Relaxed crystal structures

CsGaSe2 (I-42d), relaxed in PBE:
{"group": "I-42d", "cell": {"a": 7.712, "c": 9.082}, "sites": [["Ga", "4a", 0, 0, 0], ["Cs", "4b", 0, 0, 0.5], ["Se", "8d", 0.1341, 0.25, 0.125]]}

ZnGa2Se4 (I-4), relaxed in PBE:
{"group": "I-4", "cell": {"a": 5.629, "c": 11.064}, "sites": [["Zn", "2a", 0, 0, 0], ["Ga", "2b", 0, 0, 0.5], ["Ga", "2c", 0, 0.5, 0.25], ["Se", "8g", 0.2648, 0.2415, 0.1328]]}

KGaSe2 (I4/mcm), relaxed in PBE:
{"group": "I4/mcm", "cell": {"a": 8.168, "c": 6.599}, "sites": [["K", "4a", 0, 0, 0.25], ["Ga", "4b", 0, 0.5, 0.25], ["Se", "8h", 0.159, 0.659, 0]]}

SrGa2Se4 (P4/nbm), relaxed in PBE:
{"group": "P4/nbm", "origin": 1, "cell": {"a": 7.837, "c": 6.32}, "sites": [["Sr", "2a", 0, 0, 0], ["Ga", "2c", 0, 0.5, 0], ["Ga", "2d", 0, 0.5, 0.5], ["Se", "8m", 0.1691, 0.6691, 0.2474]]}

CsGaSe3 (P21/c), relaxed in PBE:
{"group": "P2_1/c", "cell": {"a": 7.953, "b": 13.311, "c": 6.992, "beta": 104.48}, "sites": [["Cs", "4e", 0.2499, 0.5804, 0.2192], ["Ga", "4e", 0.3121, 0.2697, 0.8294], ["Se", "4e", 0.4876, 0.3228, 0.1477], ["Se", "4e", 0.0547, 0.1727, 0.8503], ["Se", "4e", 0.1966, 0.0801, 0.1392]]}
